Relaxed structures from a DFT study of Bi on N's site at the inversion domain boundary of the type IDB* on (10-10) in GaN (P63mc)

They can include metastable forms and reference structures, such as a clean host or a free molecule. Learned potentials proposed many of the starting structures, and made any amorphous part.

A guest at one site (BiGa144N143), relaxed in r2SCAN:
288
Lattice="9.551 0 0 0 10.3685 0 0 0 33.1744" pbc="T T T"
N 0.004 3.158 0.849
N 3.179 3.158 0.849
N 6.367 3.163 0.838
Ga 0 5.11 0.845
Ga 3.183 5.11 0.845
Ga 6.367 5.111 0.834
N 3.184 8.342 0.833
N 6.367 8.343 0.812
N 9.55 8.342 0.833
Ga 0.004 10.296 0.825
Ga 3.179 10.296 0.825
Ga 6.367 10.295 0.779
N 1.592 0.558 1.75
N 4.792 0.574 1.692
N 7.942 0.574 1.692
Ga 1.592 7.7 1.745
Ga 4.784 7.694 1.729
Ga 7.95 7.694 1.729
Ga 1.592 2.508 1.77
Ga 4.777 2.524 1.756
Ga 7.957 2.524 1.756
N 1.592 5.745 1.762
N 4.779 5.744 1.757
N 7.955 5.744 1.757
Ga 4.819 10.293 3.499
Ga 7.915 10.293 3.499
N 1.592 3.13 3.616
N 4.779 3.151 3.601
N 7.955 3.151 3.601
Ga 1.592 5.081 3.596
Ga 4.787 5.099 3.598
Ga 7.947 5.099 3.598
N 1.592 8.337 3.583
N 4.792 8.34 3.556
N 7.942 8.34 3.557
Ga 1.592 10.29 3.594
N 3.25 0.57 4.404
N 9.484 0.57 4.404
Ga 3.2 7.652 4.439
Ga 9.534 7.652 4.439
N 6.367 0.558 4.498
Ga 3.189 2.526 4.545
Ga 6.367 2.515 4.521
Ga 9.546 2.526 4.545
N 3.186 5.724 4.491
N 6.367 5.75 4.535
N 9.548 5.724 4.491
Ga 6.367 7.699 4.501
Ga 3.545 10.154 6.136
Ga 9.189 10.154 6.136
N 3.275 8.227 6.267
N 9.46 8.227 6.267
N 6.367 8.368 6.342
N 6.367 3.175 6.36
N 3.209 3.264 6.367
N 9.525 3.264 6.367
Ga 6.367 5.109 6.391
Ga 3.207 5.196 6.372
Ga 9.528 5.196 6.372
Ga 6.367 10.316 6.373
Ga 1.592 7.804 7.232
N 4.852 0.597 7.278
N 7.883 0.597 7.278
Ga 4.768 2.576 7.266
Ga 7.966 2.576 7.266
N 4.801 5.744 7.308
N 7.934 5.744 7.308
N 1.592 5.782 7.277
Ga 4.812 7.7 7.26
Ga 7.923 7.7 7.26
Bi 1.592 0.315 7.418
Ga 1.592 2.826 7.352
Ga 4.763 0.676 9.249
Ga 7.972 0.676 9.249
N 4.766 2.657 9.223
N 7.969 2.657 9.223
Ga 1.592 5.869 9.24
N 1.592 7.828 9.224
N 4.771 7.865 9.211
N 7.964 7.865 9.21
Ga 4.784 5.875 9.252
Ga 7.951 5.875 9.252
N 1.592 2.811 9.363
Ga 1.592 0.876 9.759
N 6.367 0.065 10.145
Ga 6.367 3.281 10.106
N 6.367 5.233 10.143
Ga 0.011 8.496 10.116
Ga 3.173 8.496 10.116
Ga 6.368 8.49 10.104
Ga 3.232 3.349 10.177
Ga 9.503 3.349 10.177
N 3.2 5.277 10.152
N 9.535 5.277 10.152
N 3.251 0.074 10.306
N 9.484 0.074 10.306
Ga 6.368 0.71 11.992
N 3.198 2.672 12.016
N 6.368 2.664 11.971
N 9.537 2.672 12.016
Ga 3.186 5.915 11.992
Ga 6.368 5.898 11.98
Ga 9.549 5.915 11.992
N 6.368 7.848 11.959
N -0.001 7.859 11.976
N 3.185 7.859 11.976
Ga 3.239 0.721 12.113
Ga 9.496 0.721 12.113
N 1.592 0.081 12.94
Ga 1.592 3.311 12.909
Ga 4.791 3.31 12.915
Ga 7.944 3.31 12.915
N 1.592 5.262 12.896
N 4.779 5.261 12.901
N 7.956 5.261 12.901
Ga 1.592 8.492 12.896
Ga 4.783 8.48 12.895
Ga 7.952 8.48 12.895
N 4.819 0.061 12.966
N 7.916 0.061 12.966
N 1.592 2.663 14.747
Ga 1.592 5.894 14.736
Ga 4.778 5.893 14.74
Ga 7.958 5.893 14.74
N 1.592 7.846 14.735
N 4.778 7.842 14.736
N 7.957 7.842 14.736
Ga 1.592 0.711 14.773
Ga 4.794 0.708 14.784
Ga 7.941 0.708 14.784
N 4.783 2.661 14.751
N 7.953 2.661 14.751
N 3.188 0.065 15.67
N 6.368 0.058 15.699
N 9.547 0.065 15.67
Ga 3.185 3.299 15.658
Ga 6.368 3.301 15.67
Ga 9.55 3.299 15.658
N 0 5.25 15.65
N 3.184 5.25 15.65
N 6.368 5.251 15.656
Ga 3.185 8.48 15.651
Ga 6.368 8.477 15.659
Ga 9.55 8.48 15.651
Ga -0.001 0.699 17.503
Ga 3.185 0.699 17.503
Ga 6.368 0.699 17.52
N 0 2.651 17.492
N 3.185 2.651 17.492
N 6.368 2.651 17.501
Ga 0 5.884 17.487
Ga 3.184 5.883 17.487
Ga 6.368 5.883 17.492
N 0 7.835 17.486
N 3.184 7.835 17.486
N 6.368 7.833 17.492
N 1.592 0.055 18.409
N 4.773 0.054 18.417
N 7.963 0.054 18.417
Ga 1.592 3.289 18.404
Ga 4.774 3.29 18.408
Ga 7.961 3.29 18.408
N 1.592 5.241 18.4
N 4.774 5.241 18.402
N 7.961 5.241 18.402
Ga 1.592 8.472 18.4
Ga 4.775 8.472 18.403
Ga 7.96 8.472 18.404
Ga 1.592 0.688 20.245
Ga 4.774 0.688 20.25
Ga 7.961 0.688 20.25
N 1.592 2.641 20.238
N 4.775 2.641 20.241
N 7.96 2.641 20.241
Ga 1.592 5.873 20.238
Ga 4.775 5.873 20.24
Ga 7.96 5.873 20.24
N 1.592 7.825 20.234
N 4.775 7.825 20.237
N 7.96 7.825 20.237
Ga 0.001 3.284 21.145
Ga 3.183 3.284 21.145
Ga 6.367 3.284 21.145
N 0.001 5.231 21.149
N 3.183 5.231 21.149
N 6.367 5.231 21.149
Ga 0.001 8.467 21.142
Ga 3.183 8.467 21.142
Ga 6.367 8.467 21.142
N 0.002 0.046 21.154
N 3.182 0.046 21.154
N 6.367 0.046 21.154
Ga 0 0.68 22.997
Ga 3.183 0.68 22.997
Ga 6.367 0.68 22.997
N 0 2.623 22.979
N 3.183 2.623 22.979
N 6.367 2.623 22.979
Ga 0 5.864 22.994
Ga 3.184 5.864 22.994
Ga 6.367 5.864 22.994
N 0 7.806 22.976
N 3.184 7.806 22.976
N 6.367 7.806 22.977
N 1.592 0.047 23.868
N 4.775 0.047 23.868
N 7.959 0.047 23.868
Ga 1.592 3.251 23.86
Ga 4.775 3.251 23.86
Ga 7.959 3.251 23.86
N 1.592 5.232 23.868
N 4.775 5.232 23.868
N 7.959 5.232 23.868
Ga 1.592 8.435 23.857
Ga 4.775 8.435 23.857
Ga 7.959 8.435 23.857
N 1.592 3.178 25.801
N 4.775 3.177 25.802
N 7.959 3.177 25.802
Ga 1.592 5.157 25.81
Ga 4.775 5.157 25.81
Ga 7.959 5.157 25.81
N 1.592 8.36 25.798
N 4.775 8.36 25.799
N 7.959 8.36 25.799
Ga 1.592 10.341 25.807
Ga 4.775 10.341 25.809
Ga 7.959 10.341 25.809
N 0 0.602 26.686
N 3.183 0.602 26.686
N 6.367 0.602 26.687
Ga 0 2.545 26.675
Ga 3.183 2.545 26.675
Ga 6.367 2.545 26.675
N 0 5.786 26.691
N 3.183 5.786 26.691
N 6.367 5.786 26.692
Ga 0 7.728 26.671
Ga 3.183 7.728 26.671
Ga 6.367 7.728 26.672
N 0.001 3.178 28.52
N 3.182 3.178 28.52
N 6.367 3.177 28.521
Ga 0.001 5.125 28.526
Ga 3.182 5.125 28.526
Ga 6.367 5.125 28.527
N 0.001 8.361 28.515
N 3.182 8.361 28.515
N 6.367 8.362 28.516
Ga 0.002 10.31 28.519
Ga 3.182 10.31 28.519
Ga 6.367 10.31 28.521
N 1.591 0.584 29.426
N 4.772 0.584 29.42
N 7.962 0.584 29.42
Ga 1.592 2.536 29.431
Ga 4.774 2.537 29.429
Ga 7.96 2.537 29.429
N 1.592 5.767 29.434
N 4.774 5.767 29.432
N 7.96 5.767 29.432
Ga 1.592 7.719 29.425
Ga 4.774 7.719 29.422
Ga 7.961 7.719 29.422
Ga 4.769 10.305 31.249
Ga 7.965 10.305 31.249
N 1.591 3.169 31.27
N 4.772 3.169 31.268
N 7.962 3.169 31.268
Ga 1.591 5.119 31.269
Ga 4.773 5.119 31.266
Ga 7.961 5.119 31.266
N 1.591 8.352 31.262
N 4.772 8.353 31.257
N 7.962 8.353 31.257
Ga 1.591 10.304 31.257
N 6.367 0.578 32.138
N 0.002 0.574 32.169
N 3.181 0.574 32.169
Ga 0.001 2.526 32.184
Ga 3.182 2.526 32.184
Ga 6.367 2.529 32.175
N -0.001 5.756 32.184
N 3.183 5.756 32.184
N 6.367 5.756 32.174
Ga 0 7.708 32.172
Ga 3.183 7.708 32.172
Ga 6.367 7.706 32.158

A guest at one site (BiGa144N143), relaxed in r2SCAN:
288
Lattice="9.551 0 0 0 10.3685 0 0 0 33.1744" pbc="T T T"
N 0 3.204 0.812
N 3.215 3.21 0.794
N 6.335 3.21 0.794
Ga 0 5.159 0.836
Ga 3.191 5.16 0.836
Ga 6.359 5.16 0.836
N 0 8.389 0.847
N 3.19 8.387 0.836
N 6.36 8.387 0.836
Ga 0 10.341 0.84
Ga 3.192 10.337 0.833
Ga 6.358 10.337 0.833
N 1.601 0.618 1.741
N 7.949 0.618 1.741
Ga 1.629 2.571 1.673
Ga 7.922 2.571 1.673
N 1.597 5.797 1.745
N 7.953 5.797 1.745
Ga 1.6 7.745 1.749
Ga 7.95 7.745 1.749
N 4.775 0.611 1.769
Ga 4.775 2.567 1.758
N 4.775 5.797 1.77
Ga 4.775 7.749 1.767
N 1.641 3.211 3.486
N 7.909 3.211 3.486
N 4.775 3.201 3.601
Ga 1.581 5.176 3.595
Ga 4.775 5.151 3.612
Ga 7.969 5.176 3.595
N 1.638 8.406 3.579
N 4.775 8.389 3.606
N 7.913 8.406 3.579
Ga 1.636 10.335 3.577
Ga 4.775 10.349 3.613
Ga 7.915 10.335 3.577
Ga 0 2.432 4.166
N 0 5.962 4.423
N 0 0.513 4.463
N 3.186 0.628 4.544
N 6.365 0.628 4.544
Ga 3.176 2.579 4.525
Ga 6.374 2.579 4.525
N 3.179 5.78 4.534
N 6.372 5.78 4.534
Ga 3.192 7.732 4.526
Ga 6.359 7.732 4.526
Ga 0 7.89 4.455
Ga 0 0.042 6.399
N 3.258 3.219 6.385
N 6.293 3.219 6.385
Bi 0 3.353 6.423
Ga 3.169 5.173 6.399
Ga 6.382 5.173 6.399
Ga 0 5.769 6.354
N 0 8.429 6.373
N 3.229 8.411 6.353
N 6.322 8.411 6.353
Ga 3.228 10.326 6.379
Ga 6.323 10.326 6.379
N 4.775 0.617 7.312
Ga 4.775 2.596 7.307
N 4.775 5.773 7.282
N 1.669 5.988 7.282
N 7.882 5.988 7.282
Ga 4.775 7.74 7.278
Ga 1.645 7.938 7.328
Ga 7.906 7.938 7.328
N 1.651 0.447 7.374
N 7.9 0.447 7.374
Ga 1.92 2.403 7.491
Ga 7.631 2.403 7.491
Ga 4.776 5.817 9.231
Ga 1.596 5.876 9.217
Ga 7.955 5.876 9.217
N 4.776 7.798 9.234
Ga 1.602 0.551 9.336
Ga 4.776 0.647 9.266
Ga 7.949 0.551 9.336
N 4.776 2.631 9.267
N 1.594 7.864 9.279
N 7.957 7.864 9.279
N 1.66 2.521 9.393
N 7.891 2.521 9.393
Ga 0 3.225 10.105
N 0 5.189 10.089
N 3.175 5.201 10.128
N 6.376 5.201 10.128
Ga 3.209 3.254 10.208
Ga 6.342 3.254 10.208
Ga 0 8.429 10.178
Ga 3.209 8.427 10.157
Ga 6.343 8.427 10.157
N 0 10.357 10.202
N 3.22 10.359 10.187
N 6.331 10.359 10.187
Ga 0 0.676 12.018
Ga 3.195 0.662 12.015
Ga 6.356 0.662 12.015
N 0 2.622 11.983
N 3.203 2.611 12.037
N 6.348 2.611 12.037
Ga 0 5.824 11.96
Ga 3.183 5.844 11.98
Ga 6.368 5.844 11.98
N 0 7.774 12.001
N 3.189 7.789 11.995
N 6.362 7.789 11.995
N 1.594 0.016 12.909
N 4.776 0.012 12.928
N 7.957 0.016 12.909
Ga 1.589 3.248 12.905
Ga 7.962 3.248 12.905
Ga 4.776 3.255 12.949
N 1.59 5.199 12.885
N 4.776 5.206 12.895
N 7.961 5.199 12.885
Ga 1.593 8.429 12.902
Ga 4.776 8.43 12.913
Ga 7.958 8.429 12.902
Ga 1.593 0.659 14.744
Ga 7.958 0.659 14.744
N 1.59 2.611 14.743
N 7.961 2.611 14.743
Ga 1.59 5.844 14.725
Ga 4.776 5.846 14.735
Ga 7.961 5.844 14.725
N 1.593 7.795 14.738
N 4.776 7.795 14.747
N 7.958 7.795 14.738
Ga 4.776 0.66 14.756
N 4.776 2.61 14.772
N 0 5.205 15.643
N 3.181 5.205 15.644
N 6.37 5.205 15.644
Ga 0 8.436 15.649
N 0 0.019 15.653
N 3.181 0.019 15.66
N 6.37 0.019 15.66
Ga 0 3.253 15.654
Ga 3.178 3.254 15.662
Ga 6.373 3.254 15.662
Ga 3.182 8.436 15.654
Ga 6.369 8.436 15.654
Ga 0 0.663 17.487
Ga 3.182 0.663 17.491
Ga 6.369 0.663 17.491
N 0 2.615 17.488
N 3.181 2.615 17.494
N 6.37 2.615 17.494
Ga 0 5.847 17.479
Ga 3.182 5.847 17.48
Ga 6.369 5.847 17.48
N 0 7.799 17.484
N 3.183 7.798 17.488
N 6.368 7.798 17.488
N 1.59 0.023 18.401
N 4.775 0.024 18.4
N 7.961 0.023 18.401
Ga 1.59 3.258 18.401
Ga 4.775 3.257 18.399
Ga 7.961 3.258 18.401
N 1.591 5.209 18.394
N 4.775 5.209 18.393
N 7.96 5.209 18.394
Ga 1.591 8.441 18.397
Ga 4.775 8.441 18.397
Ga 7.96 8.441 18.397
Ga 1.591 0.665 20.235
Ga 4.775 0.666 20.235
Ga 7.96 0.665 20.235
N 1.591 2.618 20.235
N 4.775 2.618 20.234
N 7.96 2.618 20.235
Ga 4.775 5.85 20.229
Ga 7.959 5.85 20.23
Ga 1.591 5.85 20.23
N 1.591 7.802 20.232
N 4.775 7.802 20.232
N 7.959 7.802 20.232
N 0 0.028 21.145
N 3.183 0.028 21.144
N 6.367 0.028 21.144
Ga 0 3.265 21.138
Ga 3.183 3.265 21.137
Ga 6.367 3.265 21.137
N 0 5.213 21.141
N 3.183 5.213 21.141
N 6.367 5.213 21.141
Ga 0 8.449 21.137
Ga 3.183 8.449 21.137
Ga 6.367 8.449 21.137
Ga 0 0.67 22.987
Ga 3.183 0.67 22.987
Ga 6.367 0.67 22.987
N 0 2.613 22.974
N 3.183 2.613 22.973
N 6.367 2.613 22.973
Ga 0 5.855 22.984
Ga 3.183 5.855 22.984
Ga 6.367 5.855 22.984
N 0 7.798 22.974
N 3.183 7.798 22.974
N 6.367 7.798 22.974
N 1.591 0.042 23.861
N 4.775 0.042 23.861
N 7.959 0.041 23.861
Ga 1.591 3.247 23.852
Ga 4.775 3.247 23.852
Ga 7.959 3.247 23.852
N 1.591 5.227 23.858
N 4.775 5.227 23.858
N 7.959 5.227 23.858
Ga 1.591 8.43 23.855
Ga 4.775 8.43 23.854
Ga 7.959 8.43 23.855
N 1.59 3.183 25.793
N 4.775 3.183 25.793
N 7.96 3.183 25.793
Ga 1.591 5.164 25.801
Ga 4.775 5.164 25.801
Ga 7.959 5.164 25.801
N 1.591 8.367 25.797
N 4.775 8.367 25.797
N 7.959 8.367 25.797
Ga 1.591 10.347 25.803
Ga 4.775 10.347 25.803
Ga 7.959 10.347 25.803
N 0 0.611 26.684
N 3.183 0.611 26.682
N 6.367 0.611 26.682
Ga -0.001 2.554 26.668
Ga 3.182 2.554 26.664
Ga 6.368 2.554 26.664
N 0 5.796 26.683
N 3.183 5.796 26.68
N 6.367 5.796 26.68
Ga -0.001 7.739 26.673
Ga 3.183 7.739 26.671
Ga 6.367 7.739 26.671
N -0.001 3.197 28.509
N 3.181 3.197 28.504
N 6.369 3.197 28.504
Ga -0.001 5.145 28.521
Ga 3.182 5.145 28.518
Ga 6.368 5.145 28.518
N -0.001 8.38 28.516
N 3.182 8.38 28.514
N 6.368 8.38 28.514
Ga -0.001 10.329 28.522
Ga 3.182 10.328 28.519
Ga 6.368 10.328 28.519
N 1.592 0.606 29.427
N 4.775 0.606 29.42
N 7.958 0.606 29.427
Ga 1.592 2.56 29.417
Ga 4.775 2.559 29.405
Ga 7.958 2.56 29.417
N 1.592 5.791 29.426
N 4.775 5.792 29.42
N 7.958 5.791 29.426
Ga 1.591 7.744 29.428
Ga 4.775 7.744 29.423
Ga 7.959 7.744 29.428
N 4.775 3.204 31.23
N 1.594 3.201 31.251
N 7.956 3.201 31.251
Ga 1.593 5.154 31.263
Ga 4.775 5.154 31.255
Ga 7.957 5.154 31.263
N 1.591 8.385 31.266
N 4.775 8.384 31.258
N 7.959 8.385 31.266
Ga 1.592 10.336 31.263
Ga 4.775 10.334 31.254
Ga 7.958 10.336 31.263
Ga 3.196 2.562 32.148
Ga 6.354 2.562 32.148
N 0 0.609 32.176
N 3.188 0.609 32.171
N 6.362 0.609 32.171
Ga 0 2.562 32.156
N 0 5.796 32.174
N 3.187 5.796 32.173
N 6.363 5.796 32.173
Ga 0 7.748 32.182
Ga 3.186 7.746 32.175
Ga 6.364 7.746 32.175

A guest at one site (BiGa144N143), relaxed in r2SCAN:
288
Lattice="9.551 0 0 0 10.3685 0 0 0 33.1744" pbc="T T T"
Ga 3.226 10.322 0.75
Ga 6.325 10.322 0.75
N 3.191 3.181 0.834
N 6.36 3.181 0.834
Ga 0 5.118 0.838
Ga 3.194 5.128 0.836
Ga 6.357 5.128 0.836
N 0 8.379 0.836
N 3.199 8.369 0.817
N 6.352 8.369 0.817
Ga 0 10.331 0.84
N 0 3.166 0.856
N 1.662 0.595 1.654
N 4.775 0.586 1.741
N 7.889 0.595 1.654
N 1.595 5.78 1.725
N 7.956 5.78 1.725
Ga 1.601 7.707 1.707
Ga 7.95 7.707 1.707
Ga 4.775 2.544 1.765
Ga 1.604 2.557 1.78
Ga 7.947 2.557 1.78
N 4.775 5.771 1.777
Ga 4.775 7.723 1.759
Ga 1.896 10.175 3.409
Ga 7.655 10.175 3.409
N 4.775 3.175 3.61
N 1.661 3.336 3.572
N 7.89 3.336 3.572
Ga 4.775 5.118 3.62
Ga 1.641 5.263 3.591
Ga 7.909 5.263 3.591
N 1.657 8.252 3.566
N 7.894 8.252 3.566
N 4.775 8.371 3.599
Ga 4.775 10.327 3.598
N 3.258 0.595 4.542
N 6.293 0.595 4.542
Ga 3.171 2.55 4.524
Ga 6.38 2.55 4.524
Ga 0 3.082 4.542
Ga 0 7.793 4.54
Bi 0 0.66 4.625
N 0 5.799 4.559
N 3.219 5.775 4.578
N 6.332 5.775 4.578
Ga 3.224 7.7 4.553
Ga 6.327 7.7 4.553
N 3.173 3.163 6.388
N 6.378 3.163 6.388
Ga 3.193 5.111 6.417
Ga 6.358 5.111 6.417
N 3.188 8.383 6.382
N 6.363 8.383 6.382
Ga 3.177 10.329 6.407
Ga 6.374 10.329 6.407
N 0 3.331 6.493
Ga 0 5.251 6.481
N 0 8.252 6.481
Ga 0 10.148 6.887
N 4.776 0.57 7.306
Ga 4.776 2.543 7.277
Ga 1.576 2.561 7.31
Ga 7.975 2.561 7.31
N 1.637 5.764 7.331
N 4.776 5.762 7.304
N 7.914 5.764 7.331
Ga 1.643 7.714 7.314
Ga 7.908 7.714 7.314
Ga 4.776 7.753 7.285
N 1.656 0.561 7.452
N 7.895 0.561 7.452
N 4.776 2.642 9.232
Ga 4.776 5.849 9.25
N 4.776 7.832 9.233
Ga 4.776 0.659 9.257
N 1.594 2.669 9.268
N 7.958 2.669 9.268
Ga 1.601 5.844 9.276
Ga 7.95 5.844 9.276
N 1.6 7.831 9.258
N 7.951 7.831 9.258
Ga 1.633 0.7 9.361
Ga 7.919 0.7 9.361
Ga 0 3.289 10.142
Ga 3.196 3.281 10.133
Ga 6.355 3.281 10.133
Ga 0 8.462 10.132
Ga 3.191 8.459 10.137
Ga 6.36 8.459 10.137
N 0 0.043 10.17
N 3.214 0.032 10.197
N 6.337 0.031 10.197
N 0 5.231 10.151
N 3.195 5.223 10.154
N 6.356 5.223 10.154
Ga 0 0.69 12.01
Ga 3.199 0.69 12.019
Ga 6.352 0.69 12.019
N 0 2.639 11.985
N 3.189 2.64 11.982
N 6.363 2.64 11.982
Ga 0 5.878 11.99
Ga 3.188 5.873 11.991
Ga 6.363 5.873 11.991
N 0 7.826 11.979
N 3.188 7.82 11.983
N 6.363 7.82 11.983
N 1.595 0.045 12.907
N 4.776 0.04 12.931
N 7.956 0.045 12.907
Ga 1.594 3.276 12.893
Ga 4.776 3.278 12.9
Ga 7.957 3.276 12.893
N 1.593 5.23 12.894
N 4.776 5.229 12.902
N 7.959 5.23 12.894
Ga 1.594 8.46 12.893
Ga 4.776 8.458 12.902
Ga 7.957 8.46 12.893
Ga 1.592 0.684 14.74
Ga 7.959 0.684 14.74
N 1.593 2.636 14.731
N 4.776 2.636 14.737
N 7.958 2.636 14.731
Ga 1.592 5.868 14.73
Ga 4.776 5.868 14.736
Ga 7.959 5.868 14.73
N 1.592 7.82 14.729
N 4.776 7.818 14.737
N 7.959 7.82 14.729
Ga 4.776 0.685 14.754
N 0 0.042 15.648
Ga 0 3.275 15.643
Ga 3.183 3.275 15.647
Ga 6.368 3.275 15.647
N 0 5.227 15.642
N 3.182 5.227 15.645
N 6.369 5.227 15.645
Ga 0 8.458 15.643
Ga 3.183 8.458 15.646
Ga 6.368 8.458 15.646
N 3.181 0.041 15.654
N 6.37 0.041 15.654
Ga 0 0.68 17.482
Ga 3.182 0.681 17.486
Ga 6.369 0.681 17.486
N 0 2.633 17.478
N 3.183 2.633 17.481
N 6.368 2.633 17.481
Ga 0 5.865 17.477
Ga 3.183 5.865 17.479
Ga 6.368 5.865 17.479
N 0 7.816 17.477
N 3.183 7.816 17.48
N 6.368 7.816 17.48
N 1.59 0.039 18.394
N 4.775 0.039 18.394
N 7.96 0.039 18.394
Ga 1.591 3.273 18.391
Ga 4.775 3.273 18.392
Ga 7.96 3.273 18.391
N 1.591 5.224 18.39
N 4.775 5.224 18.391
N 7.96 5.224 18.39
Ga 1.591 8.456 18.391
Ga 4.775 8.456 18.391
Ga 7.96 8.456 18.391
Ga 1.591 0.676 20.228
Ga 4.775 0.676 20.229
Ga 7.959 0.676 20.228
N 1.592 2.629 20.226
N 4.775 2.629 20.226
N 7.959 2.629 20.226
Ga 1.592 5.86 20.227
Ga 4.775 5.86 20.227
Ga 7.959 5.86 20.227
N 1.592 7.813 20.225
N 4.775 7.813 20.225
N 7.959 7.813 20.225
N 0 0.037 21.137
N 3.183 0.037 21.137
N 6.367 0.037 21.137
Ga 0 3.273 21.131
Ga 3.183 3.273 21.131
Ga 6.367 3.273 21.131
N 0 5.221 21.137
N 3.183 5.221 21.137
N 6.367 5.221 21.137
Ga 0 8.457 21.13
Ga 3.183 8.457 21.13
Ga 6.367 8.457 21.13
Ga 0 0.675 22.979
Ga 3.183 0.675 22.98
Ga 6.367 0.675 22.98
N 0 2.618 22.967
N 3.183 2.618 22.968
N 6.367 2.618 22.968
Ga 0 5.858 22.98
Ga 3.183 5.858 22.981
Ga 6.367 5.858 22.981
N 0 7.801 22.965
N 3.184 7.801 22.966
N 6.367 7.801 22.966
Ga 1.591 3.248 23.848
Ga 4.775 3.248 23.849
Ga 7.959 3.248 23.848
Ga 1.591 8.431 23.845
Ga 4.775 8.432 23.846
Ga 7.959 8.431 23.845
N 1.591 0.043 23.851
N 4.775 0.043 23.852
N 7.96 0.043 23.851
N 1.591 5.229 23.856
N 4.775 5.228 23.856
N 7.959 5.229 23.856
N 1.59 3.181 25.79
N 4.775 3.18 25.792
N 7.96 3.181 25.79
Ga 1.591 5.16 25.798
Ga 4.775 5.16 25.799
Ga 7.96 5.16 25.798
N 1.59 8.364 25.787
N 4.775 8.364 25.788
N 7.96 8.364 25.787
Ga 1.59 10.345 25.791
Ga 4.775 10.345 25.793
Ga 7.961 10.345 25.791
N 0 0.607 26.673
N 3.181 0.608 26.667
N 6.37 0.608 26.667
Ga 0 2.55 26.667
Ga 3.182 2.55 26.664
Ga 6.369 2.55 26.664
N 0 5.791 26.682
N 3.183 5.791 26.679
N 6.368 5.791 26.679
Ga 0 7.733 26.664
Ga 3.182 7.733 26.661
Ga 6.369 7.733 26.661
N 0 3.188 28.511
N 3.18 3.187 28.509
N 6.37 3.187 28.509
Ga 0 5.135 28.519
Ga 3.181 5.135 28.515
Ga 6.369 5.135 28.515
N 0 8.371 28.508
N 3.181 8.371 28.504
N 6.37 8.371 28.504
Ga 0 10.32 28.508
Ga 3.178 10.32 28.5
Ga 6.373 10.32 28.5
N 1.589 0.595 29.413
N 4.775 0.599 29.382
N 7.961 0.595 29.413
Ga 1.59 2.548 29.424
Ga 7.96 2.549 29.424
Ga 4.775 2.55 29.414
N 1.592 5.779 29.427
N 4.775 5.778 29.417
N 7.959 5.779 29.427
Ga 1.591 7.732 29.419
Ga 4.775 7.729 29.406
Ga 7.959 7.732 29.419
N 4.775 8.367 31.24
Ga 1.588 10.321 31.247
Ga 4.775 10.318 31.201
Ga 7.963 10.322 31.247
N 1.588 3.185 31.264
N 4.775 3.189 31.25
N 7.962 3.185 31.264
Ga 1.591 5.136 31.263
Ga 4.775 5.136 31.252
Ga 7.96 5.136 31.263
N 1.592 8.368 31.257
N 7.959 8.368 31.257
N 3.201 0.599 32.112
N 6.349 0.599 32.112
N 0 0.59 32.167
Ga 0 2.54 32.185
Ga 3.187 2.549 32.169
Ga 6.364 2.549 32.169
N 0 5.775 32.18
N 3.188 5.773 32.173
N 6.363 5.773 32.173
Ga 0 7.731 32.172
Ga 3.19 7.723 32.159
Ga 6.361 7.723 32.159
